Relaxed surfaces of Ba8Hf3Sb4O24 (Pm-3m)

Miller indices refer to the conventional cell with roughly a = 8.3 Å. A slab's termination, or an adsorbate's site, needn't be the most stable one. Unless it was free, the lattice is the bulk crystal's, which may come from another functional.

A (110) slab (16 Ba, 6 Hf, 48 O and 8 Sb atoms), relaxed in r2SCAN with the first 31 atoms held:
78
Lattice="8.2727 0 0 0 11.6993 0 0 0 27.5125" pbc="T T F"
Hf 0 0 12.294
O 2.117 0 12.294
Sb 4.136 0 12.294
O 6.156 0 12.294
Ba 1.951 3.09 12.294
Ba 6.321 3.09 12.294
O 2.243 5.85 12.294
Sb 4.136 5.85 12.294
O 6.029 5.85 12.294
Ba 1.951 8.609 12.294
Ba 6.321 8.609 12.294
O 4.136 1.428 13.722
O 4.136 4.394 13.75
O 4.136 7.305 13.75
O 4.136 10.271 13.722
O 0 1.469 13.763
O 0 10.23 13.763
O 0 4.263 13.88
O 0 7.436 13.88
Ba 1.951 5.85 15.053
Ba 6.321 5.85 15.053
Sb 0 2.925 15.219
O 2.059 2.925 15.219
Hf 4.136 2.925 15.219
O 6.214 2.925 15.219
Sb 0 8.774 15.219
O 2.059 8.774 15.219
Hf 4.136 8.774 15.219
O 6.214 8.774 15.219
Ba 1.951 0 15.384
Ba 6.321 0 15.384
O 0 1.658 7.76
O 0 10.041 7.76
O 4.136 1.57 7.86
O 4.136 10.129 7.86
Ba 2.123 0 7.962
Ba 6.15 0 7.962
Sb 0 2.689 9.325
O 2.047 2.918 9.321
O 6.225 2.918 9.321
O 2.047 8.781 9.321
O 6.225 8.781 9.321
Sb 0 9.011 9.325
Hf 4.136 2.653 9.446
Hf 4.136 9.046 9.446
Ba 2.023 5.85 9.624
Ba 6.249 5.85 9.624
O 0 4.399 10.156
O 0 7.3 10.156
O 4.136 4.446 10.67
O 4.136 7.253 10.67
O 0 1.537 10.85
O 0 10.162 10.85
O 4.136 1.417 10.913
O 4.136 10.283 10.913
O 0 1.509 16.506
O 4.136 4.445 16.493
O 4.136 7.254 16.493
O 0 10.19 16.506
O 0 4.364 16.551
O 0 7.335 16.551
O 4.136 1.423 16.736
O 4.136 10.276 16.736
O 2.106 5.85 17.875
O 6.167 5.85 17.875
Sb 4.136 0 18.036
Sb 4.136 5.85 18.069
Hf 0 5.85 18.224
Ba 1.977 3.076 18.408
Ba 6.296 3.076 18.408
Ba 1.977 8.623 18.408
Ba 6.296 8.623 18.408
O 2.44 0 18.748
O 5.833 0 18.748
O 4.136 4.272 19.17
O 4.136 7.427 19.17
O 0 4.235 19.328
O 0 7.465 19.328

A (211) slab (32 Ba, 12 Hf, 96 O and 16 Sb atoms), relaxed in r2SCAN with the first 62 atoms held:
156
Lattice="11.6993 0 0 0 14.3287 0 0 0 29.3092" pbc="T T F"
O 1.469 1.199 12.118
O 10.23 1.199 12.118
O 4.422 8.33 12.141
O 7.278 8.33 12.141
O 1.456 8.353 12.125
O 10.244 8.353 12.125
Ba 0 3.65 12.775
Hf 0 0 12.966
Ba 5.85 3.38 12.966
O 2.925 3.577 12.958
O 8.774 3.577 12.958
Sb 0 7.164 12.966
Sb 5.85 7.164 12.966
O 2.925 10.752 12.974
O 8.774 10.752 12.974
Ba 5.85 10.949 12.966
Ba 0 10.679 13.157
O 1.456 5.976 13.806
O 4.422 5.998 13.79
O 7.278 5.998 13.79
O 10.244 5.976 13.806
O 1.469 13.129 13.814
O 10.23 13.129 13.814
O 4.263 13.034 13.882
O 7.436 13.034 13.882
O 0 8.257 14.512
Ba 3.09 1.127 14.559
Ba 8.609 1.127 14.559
O 5.85 8.33 14.615
O 0 1.222 14.694
Hf 2.925 4.776 14.655
Hf 8.774 4.776 14.655
Ba 2.76 8.426 14.75
Ba 8.94 8.426 14.75
Sb 2.925 11.941 14.655
Sb 8.774 11.941 14.655
O 5.85 1.295 14.798
O 1.586 10.848 15.427
O 10.113 10.848 15.427
O 1.428 3.554 15.519
O 4.394 3.577 15.503
O 7.305 3.577 15.503
O 10.271 3.554 15.519
O 4.381 10.752 15.495
O 7.319 10.752 15.495
Ba 5.85 13.202 16.153
Sb 0 2.388 16.343
Sb 5.85 2.388 16.343
Ba 0 6.173 16.343
Hf 5.85 9.552 16.343
Ba 0 12.932 16.343
O 2.925 13.129 16.336
O 8.774 13.129 16.336
O 2.925 5.976 16.351
O 8.774 5.976 16.351
Ba 5.85 5.903 16.534
O 1.428 1.222 17.168
O 4.394 1.199 17.184
O 7.305 1.199 17.184
O 10.271 1.222 17.168
O 4.381 8.353 17.191
O 7.319 8.353 17.191
O 9.458 0.658 7.359
O 0.441 3.068 7.514
Ba 9.915 3.537 7.565
O 6.02 10.325 7.792
Sb 8.546 7.35 7.927
Hf 9.303 13.178 7.928
Ba 2.655 3.608 8.029
O 10.736 11.692 7.954
O 10.059 6.236 8.24
Ba 4.88 8.181 8.51
O 4.432 5.572 8.636
O 7.472 12.758 8.646
O 7.247 6.129 8.797
O 1.27 13.159 9.079
Ba 0.262 1.173 9.294
Sb 6.073 11.45 9.268
O 4.841 13.05 9.278
O 3.028 1.402 9.567
O 8.868 8.328 9.604
Ba 0.052 8.36 9.605
O 10.148 13.577 9.619
Ba 5.72 1.119 9.74
Hf 5.876 4.913 9.747
O 2.711 8.197 9.698
Sb 11.614 12.016 9.729
O 4.538 10.517 10.249
O 10.175 3.3 10.289
O 7.428 3.524 10.282
O 1.323 10.649 10.366
O 4.562 3.536 10.499
O 1.675 3.639 10.529
O 10.295 10.738 10.547
O 7.295 10.813 10.612
O 5.584 13.041 10.635
Ba 8.994 5.987 11.075
Ba 2.816 5.997 11.212
Hf 2.939 9.554 11.158
Ba 2.909 13.168 11.176
Sb 2.946 2.394 11.254
Sb 8.842 2.467 11.313
Hf 8.758 9.547 11.271
O 5.842 5.952 11.391
O 11.682 6.09 11.377
O 0.057 12.927 11.517
Ba 8.561 13.093 11.469
O 7.497 1.218 11.736
O 4.295 1.307 12.068
O 10.144 8.246 17.242
O 1.647 8.334 17.574
Ba 2.711 10.788 17.84
O 5.907 10.954 17.792
O 5.833 3.462 17.932
O 11.691 3.6 17.919
Hf 2.908 0.005 18.038
Sb 2.992 7.086 17.996
Ba 8.665 3.556 18.097
Sb 8.796 7.159 18.055
Ba 8.759 10.713 18.133
Hf 8.788 -0.001 18.151
Ba 3.145 3.566 18.234
O 11.433 10.84 18.675
O 1.445 13.068 18.697
O 7.524 5.913 18.78
O 10.412 6.017 18.81
O 4.446 13.143 18.762
O 7.172 13.232 18.943
O 1.578 6.029 19.027
O 4.325 6.253 19.02
O 10.388 13.364 19.06
O 8.56 1.355 19.611
Hf 0.027 4.639 19.563
Ba 11.569 8.433 19.569
Sb 5.764 11.866 19.58
O 3.018 1.225 19.705
Ba 5.901 1.192 19.705
O 8.877 8.15 19.742
O 4.299 10.304 19.691
Ba 6.112 8.379 20.015
O 10.691 10.831 20.032
Sb 0.223 12.431 20.041
O 7.119 10.722 20.23
O 1.397 3.423 20.512
O 10.281 3.981 20.674
O 1.623 11.123 20.663
Ba 10.729 1.372 20.8
O 4.21 3.317 21.069
Ba 8.505 5.944 21.28
Sb 2.696 2.202 21.383
Hf 3.454 10.703 21.381
O 4.887 12.189 21.356
O 0.17 13.556 21.517
Ba 4.066 6.016 21.745
O 6.291 6.484 21.795
O 3.608 8.894 21.95

A (110) slab (16 Ba, 6 Hf, 48 O and 8 Sb atoms), relaxed in r2SCAN with the first 31 atoms held:
78
Lattice="8.2727 0 0 0 11.6993 0 0 0 27.3821" pbc="T T F"
Hf 0 0 12.163
O 2.117 0 12.163
Sb 4.136 0 12.163
O 6.156 0 12.163
Ba 1.951 3.09 12.163
Ba 6.321 3.09 12.163
O 2.243 5.85 12.163
Sb 4.136 5.85 12.163
O 6.029 5.85 12.163
Ba 1.951 8.609 12.163
Ba 6.321 8.609 12.163
O 4.136 1.428 13.591
O 0 1.469 13.632
O 4.136 4.394 13.619
O 4.136 7.305 13.619
O 0 10.23 13.632
O 4.136 10.271 13.591
O 0 4.263 13.75
O 0 7.436 13.75
Ba 1.951 5.85 14.923
Ba 6.321 5.85 14.923
Sb 0 2.925 15.088
O 2.059 2.925 15.088
Hf 4.136 2.925 15.088
O 6.214 2.925 15.088
Sb 0 8.774 15.088
O 2.059 8.774 15.088
Hf 4.136 8.774 15.088
O 6.214 8.774 15.088
Ba 1.951 0 15.253
Ba 6.321 0 15.253
Sb 0.893 3.265 7.227
Sb 7.683 8.398 7.703
O 0.759 1.523 7.966
O 2.715 3.655 8.008
O 7.763 10.263 7.968
O 5.703 8.166 8.083
O 5.663 2.991 8.641
O 0.148 4.436 8.593
O 2.628 8.678 8.582
Ba 6.773 0.642 9.09
Ba 6.317 5.569 9.197
Ba 1.688 11.158 9.165
Hf 3.952 2.926 9.348
Ba 1.896 6.141 9.255
Hf 4.324 8.763 9.35
O 8.033 7.499 9.428
O 4.013 1.364 10.597
O 4.063 4.423 10.611
O 4.195 7.26 10.601
O 4.224 10.305 10.608
O 0.072 10.233 10.828
O 8.235 1.581 10.885
O 0 4.43 16.396
O 4.136 4.467 16.394
O 4.136 7.232 16.393
O 0 7.271 16.398
O 4.136 1.427 16.468
O 0 1.618 16.473
O 0 10.085 16.469
O 4.136 10.272 16.468
O 2.109 5.85 17.759
O 6.164 5.85 17.759
O 2.204 0 17.912
O 6.068 0 17.912
Sb 4.136 5.85 17.876
Sb 4.136 0 18.01
Hf 0 5.85 18.048
Ba 2.051 2.825 18.338
Ba 6.222 2.825 18.337
Ba 2.051 8.874 18.337
Ba 6.221 8.874 18.337
O 0 4.206 19.149
O 4.136 4.352 19.081
O 4.136 7.348 19.08
O 0 7.494 19.149
O 4.136 1.486 19.262
O 4.136 10.214 19.262

A (210) slab (24 Ba, 9 Hf, 72 O and 12 Sb atoms), relaxed in r2SCAN with the first 47 atoms held:
117
Lattice="8.2727 0 0 0 18.4983 0 0 0 26.899" pbc="T T F"
O 4.136 1.858 11.648
Ba 1.951 6.318 11.6
Ba 6.321 6.318 11.6
O 0 11.107 11.648
O 0 1.693 11.73
O 4.136 11.056 11.674
Ba 1.951 15.671 11.809
Ba 6.321 15.671 11.809
O 0 13.795 12.42
Sb 0 0 12.577
O 2.059 0 12.577
Hf 4.136 0 12.577
O 6.214 0 12.577
O 4.136 4.62 12.568
Hf 0 9.249 12.577
O 2.117 9.249 12.577
Sb 4.136 9.249 12.577
O 6.156 9.249 12.577
O 4.136 13.878 12.585
O 0 4.703 12.733
Ba 1.951 2.827 13.345
Ba 6.321 2.827 13.345
O 0 16.805 13.423
O 0 7.391 13.506
O 4.136 7.443 13.48
O 4.136 16.64 13.506
Ba 1.951 12.181 13.554
Ba 6.321 12.181 13.554
O 0 0.921 14.418
Sb 0 5.549 14.427
O 2.059 5.549 14.427
Hf 4.136 5.549 14.427
O 6.214 5.549 14.427
O 0 10.178 14.435
O 4.136 10.152 14.383
O 2.243 14.799 14.427
Sb 4.136 14.799 14.427
O 6.029 14.799 14.427
O 4.136 0.947 14.47
O 0 3.708 15.347
O 4.136 12.957 15.347
Ba 1.951 17.417 15.299
Ba 6.321 17.417 15.299
O 4.136 3.656 15.373
O 0 12.792 15.43
Ba 1.951 8.272 15.508
Ba 6.321 8.272 15.508
O 0.023 9.134 7.924
O 4.124 9.182 8.063
O 4.122 18.263 8.109
O 0.01 18.368 8.126
Ba 1.956 4.412 8.217
Ba 6.312 4.397 8.204
Ba 2.099 13.75 8.15
O 8.267 2.809 8.279
Ba 6.159 10.629 8.773
O 2.103 16.395 8.829
O 4.138 2.834 8.884
O 2.05 7.304 8.874
O 6.232 7.351 8.868
Sb 8.271 7.565 8.923
O 3.916 12.116 8.899
Hf 4.158 7.564 9.043
O 0.197 12.066 8.952
Hf 8.218 16.687 9.024
O 6.153 16.58 9.078
Sb 4.139 16.671 9.087
O 8.255 5.689 9.229
Ba 1.936 1.067 9.532
Ba 6.324 1.076 9.52
Ba 2.101 10.255 9.536
O 4.151 5.512 9.688
O 0.076 14.709 9.735
O 4.086 14.835 9.724
O 2.219 3.743 10.704
Sb 4.139 3.657 10.684
O 6.058 3.739 10.707
Hf 4.193 12.887 10.699
O 6.246 12.859 10.68
Sb 8.265 12.911 10.69
O 0.043 8.179 10.757
O 2.059 12.977 10.765
O 0.047 17.496 10.792
O 4.051 17.455 10.833
O 4.088 8.267 10.859
O 0.005 6.384 16.148
O 2.091 1.846 16.155
O 6.139 1.827 16.164
O 6.224 10.973 16.176
O 2.067 11.078 16.247
Sb 4.114 1.853 16.265
Sb 0.049 11.082 16.315
Hf 4.133 11.16 16.329
O 4.185 15.707 16.312
Hf 8.259 1.822 16.378
O 4.179 6.457 16.364
Ba 6.4 13.854 17.035
O 4.024 0.029 17.076
O 8.199 9.327 17.089
O 0.157 15.667 17.114
O 8.194 18.388 17.136
O 4.144 9.164 17.266
Ba 2.011 13.85 17.316
Ba 1.991 4.45 17.401
Ba 6.27 4.458 17.368
O 4.136 2.909 17.883
O 8.242 2.996 17.946
O 4.52 12.014 18.039
O 8.115 12.022 18.043
Hf 4.237 16.805 17.963
Sb 4.122 7.425 18.052
O 6.151 16.511 18.434
Sb 8.139 16.961 18.501
O 5.848 7.309 18.715
O 2.55 6.794 18.76
O 2.726 16.04 18.771
Ba 6.416 10.258 18.867

A (100) slab (16 Ba, 6 Hf, 48 O and 8 Sb atoms), relaxed in r2SCAN with the first 39 atoms held:
78
Lattice="8.2727 0 0 0 8.2727 0 0 0 30.4523" pbc="T T F"
O 2.243 0 12.036
Sb 4.136 0 12.036
O 6.029 0 12.036
O 4.136 2.059 12.036
O 0 2.243 12.036
Sb 0 4.136 12.036
O 2.059 4.136 12.036
Hf 4.136 4.136 12.036
O 6.214 4.136 12.036
O 0 6.029 12.036
O 4.136 6.214 12.036
Ba 1.951 1.951 13.988
Ba 6.321 1.951 13.988
Ba 1.951 6.321 13.988
Ba 6.321 6.321 13.988
O 4.136 0 14.095
O 0 4.136 14.095
O 4.136 4.136 14.153
O 0 0 14.28
Sb 0 0 16.173
O 2.059 0 16.173
Hf 4.136 0 16.173
O 6.214 0 16.173
O 0 2.059 16.173
O 4.136 2.117 16.173
Hf 0 4.136 16.173
O 2.117 4.136 16.173
Sb 4.136 4.136 16.173
O 6.156 4.136 16.173
O 0 6.214 16.173
O 4.136 6.156 16.173
O 0 0 18.066
O 4.136 4.136 18.192
O 4.136 0 18.25
O 0 4.136 18.25
Ba 1.951 1.951 18.358
Ba 6.321 1.951 18.358
Ba 1.951 6.321 18.358
Ba 6.321 6.321 18.358
Sb 0 0 7.694
O 2.111 0 7.756
O 6.161 0 7.756
O 0 2.111 7.756
O 0 6.161 7.756
Hf 4.136 0 7.95
Hf 0 4.136 7.95
O 4.136 2.146 7.954
O 2.146 4.136 7.954
O 6.127 4.136 7.954
O 4.136 6.127 7.954
Sb 4.136 4.136 8.084
O 0 0 9.606
O 4.136 0 9.909
O 0 4.136 9.909
Ba 1.922 1.922 10.037
Ba 6.351 1.922 10.037
O 4.136 4.136 9.993
Ba 1.922 6.351 10.037
Ba 6.351 6.351 10.037
O 2.215 0 20.311
O 6.058 0 20.311
O 4.136 2.041 20.284
O 0 2.215 20.311
O 2.041 4.136 20.284
O 6.231 4.136 20.284
O 0 6.058 20.311
O 4.136 6.231 20.284
Sb 4.136 0 20.363
Sb 0 4.136 20.363
Hf 4.136 4.136 20.391
Ba 1.908 1.908 22.226
Ba 6.365 1.908 22.226
Ba 1.908 6.365 22.226
Ba 6.365 6.365 22.226
O 4.136 0 22.344
O 0 4.136 22.344
O 4.136 4.136 22.346
O 0 0 22.919

A (100) slab (32 Ba, 12 Hf, 96 O and 16 Sb atoms), relaxed in r2SCAN:
156
Lattice="8.2727 0 0 0 16.5454 0 0 0 32.3454" pbc="T T F"
O 2.513 0.831 7.705
O 5.759 0.831 7.705
O 0 10.558 7.764
O 4.136 14.642 7.828
O 0 14.292 7.884
Sb 0 12.423 7.967
O 2.067 12.464 8.014
O 6.206 12.464 8.014
Sb 4.136 16.534 7.957
O 4.136 10.517 8.103
Hf 4.136 12.404 8.072
Ba 2.043 10.055 9.512
Ba 6.229 10.055 9.512
Ba 1.908 14.59 9.758
Ba 6.365 14.59 9.758
O 4.136 0.017 9.935
Ba 1.986 2.112 9.942
Ba 6.287 2.112 9.942
O 0 12.382 9.947
O 4.136 7.918 10.003
O 0 8.065 9.982
O 4.136 12.645 10.043
O 0 0.117 10.068
O 0 4.079 10.053
Ba 2.107 6.109 10.073
Ba 6.166 6.109 10.073
O 4.136 4.156 10.163
Sb 0 8.243 11.914
O 2.042 8.204 11.935
O 6.23 8.204 11.935
Hf 4.136 8.267 11.948
O 0 10.273 11.89
O 4.136 10.381 11.884
O 0 14.479 11.912
O 2.059 0.014 11.972
O 6.214 0.014 11.972
O 0 6.186 12.021
Hf 0 12.347 11.973
O 2.122 12.408 12.019
Sb 4.136 12.403 12.028
O 6.151 12.408 12.019
Sb 0 16.534 11.979
O 0 2.031 12.079
O 4.136 2.08 12.052
Hf 0 4.106 12.064
O 2.11 4.125 12.117
Sb 4.136 4.097 12.134
O 6.163 4.125 12.117
O 4.136 14.432 12.109
Hf 4.136 16.513 12.071
O 4.136 6.114 12.185
O 0 8.273 13.824
O 0 16.478 13.877
O 4.136 12.333 14.026
O 4.136 4.047 14.118
O 4.136 8.279 14.106
O 0 12.369 14.056
O 4.136 16.538 14.116
O 0 4.112 14.187
Ba 1.934 6.319 14.247
Ba 6.339 6.319 14.247
Ba 1.949 10.186 14.161
Ba 6.324 10.186 14.161
Ba 1.945 14.557 14.185
Ba 6.328 14.557 14.185
Ba 1.93 1.911 14.272
Ba 6.343 1.911 14.272
Sb 4.136 8.247 16.146
O 0 10.479 16.112
Sb 0 12.378 16.126
O 2.059 12.377 16.116
Hf 4.136 12.37 16.133
O 6.214 12.377 16.116
O 0 14.276 16.114
O 4.136 2.024 16.195
O 0 2.206 16.233
Sb 0 4.105 16.22
O 2.059 4.104 16.229
Hf 4.136 4.098 16.212
O 6.214 4.104 16.229
O 0 6.003 16.232
O 4.136 6.182 16.188
O 2.239 8.241 16.175
O 6.033 8.241 16.175
O 4.136 10.296 16.15
O 4.136 14.455 16.157
O 2.239 16.513 16.171
Sb 4.136 16.52 16.2
O 6.033 16.513 16.171
Ba 1.93 10.184 18.074
Ba 6.343 10.184 18.074
Ba 1.934 14.592 18.098
Ba 6.339 14.592 18.098
O 4.136 0.007 18.239
Ba 1.949 1.914 18.184
Ba 6.324 1.914 18.184
Ba 1.945 6.284 18.16
Ba 6.328 6.284 18.16
O 4.136 8.265 18.229
O 4.136 12.32 18.227
O 0 12.385 18.158
O 0 4.096 18.289
O 4.136 4.061 18.319
O 0 0 18.522
O 0 8.205 18.468
O 4.136 6.16 20.237
O 2.11 12.398 20.228
Sb 4.136 12.37 20.211
O 6.163 12.398 20.228
O 4.136 14.387 20.161
O 2.122 4.135 20.326
Sb 4.136 4.13 20.317
O 6.151 4.135 20.326
Hf 4.136 8.24 20.274
O 0 10.304 20.267
O 4.136 10.352 20.293
Hf 0 12.378 20.281
O 0 14.458 20.324
Hf 0 4.074 20.372
O 0 6.207 20.434
Sb 0 8.262 20.366
O 2.059 8.287 20.374
O 6.214 8.287 20.374
Sb 0 16.516 20.432
O 2.042 16.477 20.41
Hf 4.136 16.539 20.397
O 6.23 16.477 20.41
O 0 2.001 20.455
O 4.136 2.109 20.461
O 4.136 12.428 22.182
O 4.136 4.372 22.302
O 0 8.39 22.278
O 0 12.352 22.292
Ba 2.107 14.382 22.273
Ba 6.166 14.382 22.273
O 4.136 16.191 22.342
O 0 4.11 22.399
O 4.136 8.29 22.411
Ba 1.986 10.385 22.403
Ba 6.287 10.385 22.403
O 0 16.338 22.364
Ba 1.908 6.317 22.588
Ba 6.365 6.317 22.588
Ba 2.043 1.782 22.833
Ba 6.229 1.782 22.833
O 4.136 2.244 24.243
Hf 4.136 4.132 24.273
O 2.067 4.191 24.331
O 6.206 4.191 24.331
Sb 0 4.151 24.379
Sb 4.136 8.261 24.388
O 0 6.02 24.461
O 4.136 6.369 24.517
O 0 2.286 24.581
O 2.513 9.104 24.64
O 5.759 9.104 24.64
